Relaxed structures from a DFT study of interstitial H near the interface of amorphous HfO2 on monolayer WSe2

They can include metastable forms and reference structures, such as a clean host or a free molecule. Learned potentials proposed many of the starting structures, and made any amorphous part.

A periodic cell (H9Hf50O104Se32W16, charge +1), relaxed in r2SCAN+rVV10:
211
Lattice="13.1978 0 0 0 11.4296 0 0 0 20.1295" pbc="T T T"
Se 8.695 0.683 1.549
Se 7.01 3.531 1.537
Se 10.358 3.529 1.547
Se 8.681 6.423 1.528
Se 2.054 0.671 1.622
Se 5.351 0.705 1.605
Se 11.99 0.685 1.588
Se 0.422 3.534 1.58
Se 3.686 3.509 1.607
Se 2.056 6.408 1.6
Se 5.322 6.4 1.559
Se 11.995 6.394 1.568
Se 0.424 9.259 1.591
Se 3.684 9.3 1.614
Se 7.041 9.289 1.562
Se 10.349 9.271 1.566
W 8.688 2.595 3.2
W 3.696 5.433 3.24
W 10.331 5.444 3.201
W 7.024 5.451 3.179
W 5.366 8.331 3.206
W 8.686 8.322 3.212
W 11.973 8.295 3.244
W 7.044 11.187 3.231
W 10.331 11.169 3.242
W 2.046 2.576 3.277
W 5.372 2.614 3.252
W 11.97 2.588 3.251
W 0.405 5.437 3.25
W 2.066 8.314 3.269
W 0.414 11.152 3.283
W 3.715 11.175 3.292
Se 5.379 6.41 4.834
Se 8.671 6.397 4.843
Se 5.412 0.719 4.934
Se 8.687 0.711 4.896
Se 11.957 0.691 4.932
Se 3.697 3.541 4.916
Se 0.396 3.55 4.932
Se 7.063 3.57 4.857
Se 10.307 3.558 4.886
Se 2.044 6.394 4.902
Se 11.947 6.39 4.911
Se 0.408 9.24 4.939
Se 3.74 9.249 4.927
Se 7.029 9.265 4.878
Se 10.32 9.257 4.906
Se 2.057 0.677 4.959
H 3.02 5.771 6.966
H 6.108 6.446 6.996
O 5.42 3.438 7.266
H 8.582 7.017 7.294
H 0.39 0.345 7.533
O 3.6 6.083 7.676
O 0.153 10.851 7.727
O 0.932 2.103 7.75
O 10.961 2.487 7.817
O 6.3 6.162 7.904
O 8.446 7.696 7.973
H 5.263 8.694 8.04
Hf 5.964 1.72 8.06
O 3.98 0.995 8.243
O 2.944 9.352 8.15
O 7.96 1.318 8.422
O 13.097 5.028 8.502
O 1.019 7.665 8.519
Hf 12.662 3.156 8.613
Hf 5.007 4.686 8.75
O 11.937 8.666 8.886
O 10.683 6.412 9.03
Hf 2.945 7.493 9.046
O 5.222 8.556 9.001
O 5.97 11.177 8.969
Hf 2.374 1.945 9.063
Hf 0.598 9.641 9.146
O 3.159 3.85 9.189
Hf 9.886 1.983 9.329
Hf 10.025 8.298 9.29
Hf 3.987 10.598 9.276
Hf 12.711 6.677 9.542
Hf 6.984 7.309 9.501
O 8.771 3.719 9.598
O 5.806 2.863 9.691
O 9.85 11.156 9.701
O 2.078 0.005 9.79
O 8.115 9.166 9.841
Hf 7.781 11.195 9.868
O 4.292 6.297 10.103
O 0.804 2.874 10.234
O 6.546 5.354 10.248
O 11.696 1.315 10.285
O 11.306 3.632 10.321
Hf 9.934 5.149 10.591
O 1.75 6.221 10.58
O 2.282 9.038 10.558
O 8.778 6.993 10.695
O 13.033 10.572 10.931
Hf 7.279 3.327 11.03
O 8.376 1.422 11.063
O 3.162 2.113 11.117
Hf 2.286 4.298 11.053
O 13.15 8.006 11.142
O 10.499 8.947 11.208
O 4.281 10.746 11.334
O 11.579 6.062 11.382
Hf 11.124 11.091 11.353
O 6.348 7.877 11.483
O 7.061 10.489 11.683
Hf 12.584 2.615 11.815
Hf 1.677 11.018 11.843
Hf 5.235 6.083 11.897
O 8.829 4.359 12.102
Hf 1.751 7.737 12.102
Hf 8.446 8.745 12.062
O 6.28 1.891 12.276
O 3.74 4.746 12.322
Hf 4.38 1.281 12.415
O 0.819 4.201 12.392
O 3.824 7.825 12.46
O 6.281 4.412 12.574
Hf 11.711 7.649 12.646
Hf 5.274 9.371 12.619
O 0.742 1.237 12.659
O 11.243 1.214 12.764
O 9.368 10.648 12.859
Hf 7.634 0.519 13.116
O 1.36 9.489 13.138
O 11.735 3.704 13.331
O 2.942 0.171 13.352
O 0.461 7.033 13.533
O 9.744 8.039 13.485
O 5.594 11.295 13.617
O 7.133 8.902 13.67
O 11.915 9.508 13.668
O 8.546 2.254 13.773
O 3.685 2.502 13.946
Hf 7.854 4.237 13.939
O 5.242 6.334 14.044
Hf 13.192 5.038 14.137
O 7.983 6.237 14.091
O 11.439 6.204 14.148
Hf 10.513 2.396 14.273
Hf 4.331 4.359 14.41
Hf 1.874 1.55 14.471
O 2.724 5.571 14.597
O 4.798 9.002 14.64
O 0.655 3.115 14.834
Hf 10.232 10.038 14.789
O 6.27 3.906 15.107
O 9.604 4.26 15.14
Hf 6.641 7.54 15.105
Hf 0.337 9.426 15.066
O 7.703 11.334 15.094
Hf 9.749 6.498 15.164
O 10.193 0.654 15.315
Hf 3.497 7.277 15.266
O 1.226 11.249 15.437
Hf 5.626 10.737 15.566
O 2.041 8.575 15.762
O 10.155 8.357 15.934
O 11.927 10.333 16.015
O 11.495 2.598 16.109
O 13.145 5.193 16.153
O 7.955 6.828 16.448
O 5.197 7.077 16.411
O 2.292 2.087 16.463
O 4.242 3.967 16.508
O 6.077 1.136 16.633
O 6.684 9.341 16.586
O 12.873 8.03 16.831
O 4.012 11.075 16.809
Hf 8.313 0.776 16.927
O 8.14 2.857 16.871
Hf 0.238 3.222 16.906
Hf 6.213 3.407 17.094
O 10.221 5.837 17.089
O 2.951 6.589 17.09
Hf 11.399 0.581 17.157
O 9.614 10.598 17.171
Hf 10.096 3.727 17.275
Hf 1.952 0.159 17.411
O 0.089 1.195 17.601
Hf 1.679 8.013 17.834
Hf 10.81 8.905 17.8
Hf 12.372 6.125 17.913
O 9.967 1.685 18.007
Hf 3.223 3.128 18.073
O 6.45 5.146 18.071
O 11.907 4.097 18.176
Hf 4.738 6.494 18.249
Hf 8.168 6.437 18.34
O 1.383 9.961 18.302
Hf 5.091 0.51 18.42
O 1.43 3.785 18.357
O 7.318 0.063 18.534
Hf 7.098 9.442 18.549
O 8.876 8.372 18.601
O 5.234 2.584 18.665
O 11.749 10.542 18.704
O 3.119 1.142 18.78
O 9.01 4.578 18.932
O 0.804 6.625 18.884
O 11.271 7.407 18.944
O 6.465 7.511 18.91
O 3.603 8.107 18.926
H 12.693 10.419 18.923
O 3.635 4.975 19.14
H 2.712 5.288 19.235
H 4.107 8.938 19.15
O 5.272 10.098 19.155
H 8.493 3.993 19.503

A periodic cell (H9Hf50O104Se32W16, net moment 1 μB), relaxed in r2SCAN+rVV10:
211
Lattice="13.1978 0 0 0 11.4296 0 0 0 20.1295" pbc="T T T"
Se 6.988 3.513 1.539
Se 10.333 3.497 1.544
Se 8.66 6.384 1.501
Se 10.342 9.255 1.537
Se 2.035 0.649 1.624
Se 5.336 0.677 1.621
Se 8.657 0.653 1.565
Se 11.964 0.66 1.591
Se 0.401 3.506 1.58
Se 3.663 3.49 1.608
Se 2.035 6.385 1.595
Se 5.298 6.394 1.574
Se 11.975 6.367 1.558
Se 0.408 9.239 1.583
Se 3.672 9.277 1.628
Se 7.014 9.267 1.587
W 8.664 2.573 3.204
W 0.386 5.415 3.245
W 3.667 5.414 3.244
W 7.004 5.439 3.18
W 10.307 5.417 3.189
W 5.343 8.32 3.245
W 8.697 8.283 3.157
W 11.954 8.274 3.229
W 10.301 11.139 3.243
W 2.024 2.553 3.28
W 5.349 2.601 3.252
W 11.947 2.565 3.251
W 2.036 8.287 3.266
W 0.392 11.128 3.282
W 3.688 11.155 3.303
W 7.014 11.155 3.269
Se 5.35 6.375 4.841
Se 8.652 6.389 4.83
Se 5.376 0.717 4.942
Se 8.673 0.693 4.91
Se 11.932 0.665 4.93
Se 0.372 3.529 4.932
Se 3.673 3.522 4.921
Se 10.286 3.54 4.885
Se 7.042 3.557 4.857
Se 2.018 6.371 4.908
Se 11.924 6.368 4.897
Se 0.377 9.215 4.935
Se 3.689 9.227 4.94
Se 10.29 9.222 4.891
Se 2.028 0.657 4.966
Se 6.944 9.276 5.003
H 5.921 9.854 6.109
H 5.806 6.67 7.052
H 2.808 5.687 7.202
O 5.454 3.438 7.262
H 8.49 7.035 7.313
H 0.372 0.363 7.536
O 3.534 6.09 7.698
O 0.134 10.864 7.705
O 0.947 2.09 7.764
O 10.986 2.502 7.822
O 6.13 6.314 7.894
O 8.399 7.725 7.985
Hf 5.964 1.726 8.089
O 2.828 9.386 8.181
O 4.025 0.966 8.268
O 7.971 1.354 8.449
O 13.106 5.048 8.484
O 1.047 7.676 8.543
Hf 12.695 3.172 8.62
Hf 4.998 4.707 8.726
O 11.942 8.646 8.906
O 6.031 11.141 8.94
O 10.684 6.396 9.025
Hf 2.398 1.894 9.079
O 3.172 3.801 9.134
Hf 2.996 7.525 9.117
Hf 0.656 9.658 9.109
Hf 10.014 8.263 9.303
O 5.012 8.527 9.334
Hf 4.076 10.483 9.277
Hf 9.929 2.017 9.351
Hf 6.836 7.477 9.479
O 8.775 3.744 9.599
Hf 12.74 6.698 9.557
O 5.81 2.899 9.703
O 9.873 11.208 9.712
O 8.111 9.194 9.846
O 2.097 11.4 9.791
Hf 7.811 11.224 9.877
O 0.844 2.922 10.233
O 6.496 5.471 10.182
O 4.082 6.045 10.214
O 11.753 1.336 10.276
O 11.305 3.644 10.324
Hf 9.924 5.185 10.593
O 1.639 6.245 10.603
O 2.26 9.041 10.615
O 8.791 7.026 10.717
O 13.058 10.579 10.925
Hf 7.302 3.325 11.018
Hf 2.361 4.365 10.999
O 8.382 1.448 11.087
O 3.178 2.107 11.115
O 13.123 8.027 11.192
O 10.49 8.974 11.213
O 4.276 10.765 11.347
Hf 11.163 11.103 11.344
O 11.573 6.07 11.395
O 6.389 7.838 11.578
O 7.06 10.494 11.683
Hf 12.637 2.647 11.81
Hf 1.703 11.003 11.828
Hf 5.229 6.062 11.896
O 8.856 4.342 12.114
Hf 1.72 7.743 12.131
Hf 8.445 8.74 12.066
O 6.284 1.905 12.288
Hf 4.382 1.287 12.422
O 0.876 4.237 12.383
O 3.756 4.679 12.389
O 6.332 4.438 12.52
O 3.819 7.803 12.45
Hf 5.271 9.366 12.596
O 0.76 1.246 12.657
O 11.257 1.236 12.743
Hf 11.695 7.656 12.656
O 9.367 10.663 12.872
Hf 7.635 0.518 13.12
O 1.363 9.501 13.162
O 11.782 3.709 13.344
O 2.947 0.164 13.359
O 9.736 8.044 13.5
O 0.44 7.094 13.602
O 5.6 11.293 13.614
O 7.141 8.931 13.702
O 11.903 9.527 13.668
O 8.553 2.247 13.791
Hf 7.846 4.222 13.931
O 3.689 2.474 13.988
Hf 0.035 5.048 14.134
O 7.976 6.224 14.093
O 5.223 6.304 14.063
O 11.44 6.195 14.153
Hf 10.529 2.399 14.251
Hf 4.273 4.356 14.434
Hf 1.872 1.531 14.466
O 2.669 5.593 14.6
O 4.788 8.997 14.622
O 0.689 3.129 14.84
Hf 10.222 10.036 14.782
O 6.235 3.877 15.075
O 9.604 4.258 15.137
Hf 6.632 7.531 15.085
Hf 0.331 9.403 15.059
O 7.703 11.34 15.105
Hf 9.749 6.492 15.156
O 10.217 0.653 15.298
Hf 3.488 7.287 15.266
O 1.214 11.241 15.445
Hf 5.625 10.729 15.553
O 2.05 8.593 15.783
O 10.157 8.349 15.936
O 11.924 10.31 16.029
O 11.505 2.596 16.1
O 13.149 5.189 16.158
O 7.945 6.838 16.439
O 5.187 7.102 16.412
O 2.286 2.079 16.48
O 4.22 3.982 16.533
O 6.066 1.134 16.628
O 6.673 9.341 16.587
O 12.882 8.016 16.832
O 4.008 11.068 16.803
Hf 8.306 0.775 16.927
O 8.129 2.859 16.865
Hf 0.241 3.22 16.901
Hf 11.399 0.578 17.139
Hf 6.196 3.394 17.071
O 10.205 5.836 17.092
O 2.945 6.585 17.089
O 9.608 10.601 17.159
Hf 10.093 3.724 17.258
Hf 1.944 0.147 17.409
O 0.084 1.189 17.603
Hf 1.677 8.009 17.841
Hf 10.806 8.908 17.792
Hf 12.369 6.123 17.908
O 9.964 1.685 17.991
O 6.448 5.136 18.048
Hf 3.212 3.116 18.089
O 11.899 4.096 18.17
Hf 4.736 6.48 18.236
Hf 8.168 6.43 18.324
O 1.384 9.954 18.32
Hf 5.083 0.499 18.411
O 1.42 3.775 18.372
O 7.31 0.055 18.529
Hf 7.085 9.43 18.542
O 8.869 8.37 18.597
O 5.231 2.574 18.658
O 11.735 10.549 18.706
O 3.116 1.126 18.788
O 9.003 4.567 18.92
O 0.797 6.617 18.889
O 11.269 7.411 18.938
O 6.46 7.497 18.909
O 3.601 8.087 18.937
H 12.677 10.428 18.93
O 3.63 4.97 19.148
H 2.708 5.286 19.243
H 4.104 8.92 19.158
O 5.263 10.09 19.154
H 8.477 3.979 19.479

A periodic cell (H9Hf50O104Se32W16, charge +1), relaxed in r2SCAN+rVV10:
211
Lattice="13.1978 0 0 0 11.4296 0 0 0 20.1295" pbc="T T T"
Se 8.684 0.693 1.543
Se 7.001 3.53 1.545
Se 8.671 6.411 1.536
Se 2.054 0.664 1.628
Se 5.351 0.696 1.617
Se 11.997 0.698 1.581
Se 0.428 3.532 1.581
Se 3.688 3.502 1.607
Se 10.354 3.534 1.562
Se 2.057 6.403 1.601
Se 5.32 6.394 1.571
Se 11.999 6.379 1.561
Se 0.439 9.256 1.582
Se 3.686 9.291 1.614
Se 7.024 9.279 1.566
Se 10.345 9.266 1.639
W 8.675 2.595 3.209
W 3.689 5.422 3.245
W 7.022 5.442 3.194
W 10.329 5.453 3.214
W 5.358 8.329 3.22
W 8.617 8.279 3.233
W 12.048 8.25 3.248
W 7.049 11.175 3.241
W 10.332 11.253 3.247
W 2.05 2.573 3.282
W 5.368 2.61 3.26
W 11.982 2.59 3.259
W 0.407 5.432 3.256
W 2.07 8.311 3.275
W 0.407 11.145 3.288
W 3.711 11.161 3.297
Se 5.361 6.397 4.839
Se 10.34 9.263 4.751
Se 5.403 0.71 4.935
Se 8.67 0.728 4.917
Se 0.409 3.548 4.941
Se 3.697 3.535 4.929
Se 7.05 3.564 4.872
Se 10.307 3.558 4.891
Se 2.051 6.388 4.913
Se 8.658 6.368 4.874
Se 11.962 6.366 4.932
Se 3.733 9.243 4.943
Se 7 9.264 4.906
Se 2.057 0.672 4.964
Se 11.975 0.712 4.951
Se 0.436 9.24 4.958
H 10.387 9.271 6.237
H 5.755 6.703 7.072
O 5.45 3.437 7.265
H 2.747 5.619 7.298
H 8.484 6.982 7.369
H 0.342 0.343 7.556
O 3.504 6.073 7.693
O 0.093 10.841 7.695
O 0.916 2.078 7.765
O 10.96 2.492 7.824
O 6.098 6.326 7.895
O 8.392 7.718 7.99
Hf 5.939 1.727 8.115
O 2.811 9.379 8.17
O 3.999 0.963 8.265
O 7.947 1.348 8.452
O 13.086 5.04 8.47
O 1.018 7.675 8.541
Hf 12.668 3.164 8.63
Hf 4.978 4.71 8.732
O 11.901 8.637 8.891
O 6.004 11.137 8.947
O 10.659 6.377 9.031
Hf 2.373 1.891 9.082
O 3.151 3.797 9.132
Hf 2.972 7.524 9.116
Hf 0.624 9.649 9.123
Hf 9.986 8.24 9.345
O 4.986 8.523 9.337
Hf 4.046 10.48 9.28
Hf 9.904 2.014 9.361
Hf 6.806 7.483 9.49
O 8.754 3.743 9.606
Hf 12.719 6.683 9.557
O 5.782 2.903 9.717
O 9.85 11.206 9.718
O 2.066 11.394 9.783
O 8.088 9.187 9.853
Hf 7.788 11.219 9.885
O 0.822 2.922 10.236
O 6.473 5.477 10.18
O 4.054 6.04 10.218
O 11.728 1.338 10.284
O 11.289 3.645 10.329
Hf 9.907 5.175 10.61
O 1.61 6.24 10.6
O 2.244 9.036 10.603
O 8.777 7.021 10.741
O 13.036 10.582 10.929
Hf 7.282 3.325 11.027
Hf 2.34 4.364 11.003
O 8.36 1.447 11.09
O 3.151 2.094 11.114
O 13.102 8.034 11.178
O 10.473 8.977 11.231
O 11.559 6.075 11.397
O 4.243 10.764 11.351
Hf 11.142 11.106 11.355
O 6.364 7.839 11.582
O 7.038 10.494 11.688
Hf 12.619 2.648 11.821
Hf 1.687 11.013 11.83
Hf 5.205 6.06 11.901
O 8.841 4.328 12.125
Hf 1.698 7.746 12.126
Hf 8.421 8.741 12.083
O 6.265 1.909 12.297
Hf 4.362 1.291 12.429
O 0.858 4.235 12.389
O 3.737 4.673 12.393
O 6.319 4.445 12.522
O 3.793 7.802 12.45
Hf 5.242 9.367 12.597
O 0.74 1.247 12.664
Hf 11.679 7.66 12.661
O 11.238 1.236 12.755
O 9.345 10.664 12.881
Hf 7.615 0.52 13.126
O 1.344 9.506 13.158
O 2.928 0.167 13.367
O 11.765 3.711 13.355
O 9.718 8.049 13.513
O 0.422 7.097 13.597
O 5.577 11.295 13.614
O 7.114 8.934 13.706
O 11.885 9.532 13.672
O 8.535 2.246 13.805
Hf 7.828 4.222 13.939
O 3.668 2.476 13.994
Hf 0.021 5.051 14.143
O 7.96 6.225 14.093
O 5.197 6.303 14.063
O 11.424 6.199 14.158
Hf 10.511 2.401 14.263
Hf 4.248 4.359 14.442
Hf 1.854 1.535 14.474
O 2.643 5.594 14.605
O 4.761 8.998 14.621
Hf 10.205 10.036 14.792
O 0.672 3.133 14.852
O 6.213 3.878 15.079
O 9.587 4.261 15.149
Hf 6.609 7.527 15.079
Hf 0.315 9.415 15.057
O 7.682 11.336 15.109
Hf 9.732 6.494 15.16
O 10.19 0.656 15.317
Hf 3.462 7.29 15.269
O 1.198 11.243 15.453
Hf 5.604 10.73 15.55
O 2.021 8.592 15.792
O 10.143 8.35 15.945
O 11.908 10.314 16.037
O 11.487 2.598 16.113
O 13.128 5.193 16.17
O 7.925 6.845 16.435
O 5.165 7.102 16.41
O 2.272 2.078 16.49
O 4.202 3.988 16.542
O 6.049 1.136 16.628
O 6.652 9.337 16.579
O 3.994 11.062 16.813
Hf 8.294 0.778 16.925
O 8.113 2.862 16.878
Hf 0.223 3.223 16.912
O 12.854 8.019 16.857
Hf 6.177 3.39 17.072
O 10.178 5.843 17.11
O 2.926 6.59 17.096
Hf 11.382 0.579 17.153
O 9.591 10.596 17.177
Hf 10.077 3.725 17.27
Hf 1.929 0.148 17.418
O 0.069 1.189 17.615
Hf 10.801 8.905 17.798
Hf 12.352 6.127 17.922
Hf 1.658 8.011 17.85
O 9.948 1.687 18.006
Hf 3.197 3.114 18.094
O 6.434 5.135 18.051
O 11.881 4.101 18.185
Hf 4.722 6.479 18.232
Hf 8.157 6.428 18.311
O 1.368 9.956 18.34
Hf 5.072 0.496 18.409
O 1.404 3.77 18.387
O 7.298 0.054 18.528
Hf 7.082 9.428 18.52
O 8.859 8.364 18.611
O 5.217 2.57 18.666
O 11.726 10.546 18.722
O 3.104 1.123 18.799
O 8.985 4.569 18.944
O 0.783 6.618 18.907
O 6.447 7.499 18.909
O 3.59 8.087 18.948
H 12.677 10.42 18.913
O 11.257 7.413 18.965
O 3.612 4.974 19.157
H 2.687 5.29 19.226
H 4.102 8.919 19.154
O 5.267 10.092 19.176
H 8.424 3.974 19.457

A periodic cell (H9Hf50O104Se32W16, net moment 1 μB), relaxed in r2SCAN+rVV10:
211
Lattice="13.1978 0 0 0 11.4296 0 0 0 20.1295" pbc="T T T"
Se 2.017 0.66 1.644
Se 5.322 0.691 1.625
Se 8.667 0.67 1.58
Se 11.954 0.674 1.623
Se 0.388 3.525 1.607
Se 3.653 3.497 1.622
Se 6.981 3.523 1.556
Se 10.326 3.523 1.577
Se 2.02 6.4 1.616
Se 5.292 6.393 1.577
Se 8.653 6.417 1.56
Se 11.96 6.391 1.6
Se 0.386 9.25 1.623
Se 3.651 9.289 1.631
Se 7.014 9.274 1.589
Se 10.316 9.262 1.613
W 8.655 2.587 3.225
W 6.992 5.441 3.202
W 10.299 5.435 3.235
W 5.331 8.323 3.228
W 2.017 2.566 3.298
W 5.34 2.604 3.269
W 11.939 2.581 3.282
W 0.377 5.432 3.276
W 3.658 5.423 3.255
W 2.035 8.302 3.292
W 8.647 8.309 3.255
W 11.947 8.283 3.287
W 0.382 11.143 3.315
W 3.681 11.163 3.311
W 7.012 11.173 3.258
W 10.298 11.168 3.285
Se 5.335 6.396 4.847
Se 8.644 0.708 4.929
Se 3.669 3.534 4.936
Se 10.273 3.547 4.917
Se 7.026 3.561 4.877
Se 2.021 6.384 4.931
Se 8.631 6.377 4.878
Se 11.922 6.371 4.947
Se 10.286 9.25 4.938
Se 6.984 9.256 4.912
Se 2.032 0.67 4.984
Se 5.375 0.71 4.951
Se 11.933 0.689 4.969
Se 0.372 3.542 4.957
Se 0.389 9.232 4.973
Se 3.706 9.24 4.952
H 5.716 6.687 7.074
H 10.13 9.243 7.153
O 5.436 3.431 7.264
H 2.712 5.619 7.326
H 8.447 6.85 7.379
H 0.365 0.37 7.549
O 3.482 6.061 7.709
O 0.134 10.867 7.705
O 0.934 2.089 7.773
O 10.978 2.501 7.827
O 6.052 6.314 7.902
O 8.358 7.566 8.022
Hf 5.952 1.719 8.092
O 2.813 9.389 8.186
O 4.01 0.964 8.271
O 7.96 1.355 8.444
O 13.102 5.05 8.488
Hf 12.683 3.176 8.631
O 1.052 7.669 8.551
Hf 4.973 4.693 8.734
O 11.974 8.646 8.92
O 6.02 11.134 8.923
O 10.688 6.416 9.018
Hf 2.385 1.888 9.088
O 3.149 3.798 9.142
Hf 2.996 7.523 9.128
Hf 0.664 9.657 9.107
Hf 10.014 8.298 9.219
O 4.991 8.528 9.338
Hf 4.07 10.478 9.282
Hf 9.922 2.02 9.36
Hf 6.821 7.451 9.483
O 8.765 3.749 9.592
Hf 12.733 6.704 9.566
O 5.792 2.885 9.707
O 9.868 11.214 9.713
O 8.097 9.185 9.791
O 2.091 11.397 9.802
Hf 7.806 11.213 9.856
O 0.832 2.919 10.244
O 6.486 5.446 10.182
O 4.079 6.042 10.224
O 11.745 1.337 10.283
O 11.29 3.646 10.326
Hf 9.904 5.205 10.581
O 1.637 6.242 10.617
O 2.257 9.037 10.625
O 8.765 7.022 10.72
O 13.052 10.576 10.93
Hf 7.293 3.326 11.012
Hf 2.348 4.358 11.013
O 8.372 1.446 11.078
O 3.17 2.107 11.122
O 13.118 8.021 11.205
O 10.476 8.972 11.18
O 4.284 10.765 11.347
Hf 11.153 11.094 11.344
O 11.558 6.066 11.395
O 6.375 7.83 11.574
O 7.072 10.482 11.666
Hf 12.622 2.644 11.815
Hf 1.688 11.001 11.834
Hf 5.223 6.054 11.903
Hf 8.45 8.725 12.039
O 8.847 4.341 12.107
Hf 1.716 7.738 12.14
O 6.282 1.901 12.29
Hf 4.38 1.281 12.421
O 0.865 4.235 12.394
O 3.748 4.673 12.397
O 6.324 4.43 12.525
O 3.812 7.797 12.464
Hf 5.272 9.358 12.592
O 0.753 1.246 12.666
O 11.251 1.231 12.75
Hf 11.685 7.651 12.652
O 9.375 10.662 12.866
Hf 7.638 0.512 13.106
O 1.355 9.499 13.17
O 2.944 0.159 13.36
O 11.776 3.704 13.356
O 9.731 8.041 13.489
O 0.435 7.092 13.614
O 5.605 11.284 13.607
O 7.142 8.922 13.689
O 11.896 9.523 13.665
O 8.553 2.24 13.79
Hf 7.847 4.215 13.925
O 3.689 2.467 13.994
Hf 0.028 5.045 14.143
O 7.976 6.217 14.092
O 5.222 6.298 14.067
O 11.435 6.191 14.155
Hf 10.526 2.392 14.258
Hf 4.274 4.349 14.438
Hf 1.871 1.527 14.469
O 2.672 5.587 14.609
O 4.791 8.993 14.622
Hf 10.216 10.032 14.776
O 0.689 3.127 14.85
O 6.238 3.872 15.079
O 9.6 4.251 15.143
Hf 6.631 7.528 15.077
Hf 0.327 9.398 15.056
O 7.708 11.332 15.097
Hf 9.745 6.486 15.156
O 10.211 0.648 15.309
Hf 3.488 7.284 15.267
O 1.213 11.234 15.449
Hf 5.63 10.726 15.547
O 2.042 8.584 15.789
O 10.151 8.345 15.931
O 11.919 10.303 16.03
O 11.503 2.591 16.108
O 13.144 5.185 16.168
O 7.941 6.836 16.436
O 5.188 7.103 16.413
O 2.287 2.071 16.486
O 4.221 3.974 16.538
O 6.071 1.127 16.625
O 6.677 9.34 16.584
O 12.87 8.011 16.845
O 4.012 11.059 16.804
Hf 8.309 0.768 16.923
O 8.13 2.852 16.875
Hf 0.24 3.213 16.909
Hf 11.398 0.57 17.146
Hf 6.197 3.387 17.073
O 10.197 5.833 17.099
O 2.948 6.582 17.094
O 9.607 10.592 17.17
Hf 10.092 3.717 17.265
Hf 1.945 0.139 17.412
O 0.084 1.181 17.609
Hf 1.677 8.002 17.846
Hf 10.816 8.899 17.786
Hf 12.367 6.117 17.919
O 9.964 1.678 17.998
O 6.449 5.131 18.049
Hf 3.213 3.107 18.093
O 11.896 4.091 18.18
Hf 4.739 6.476 18.236
Hf 8.171 6.426 18.316
O 1.387 9.947 18.329
Hf 5.086 0.489 18.408
O 1.421 3.764 18.381
O 7.312 0.05 18.529
Hf 7.095 9.425 18.534
O 8.873 8.361 18.599
O 5.233 2.563 18.66
O 11.736 10.539 18.713
O 3.119 1.115 18.793
O 9.004 4.568 18.935
O 0.798 6.61 18.896
O 11.269 7.407 18.948
O 6.463 7.494 18.909
O 3.603 8.081 18.945
H 12.679 10.419 18.934
O 3.633 4.964 19.152
H 2.711 5.28 19.242
H 4.108 8.912 19.164
O 5.274 10.085 19.166
H 8.467 3.978 19.48
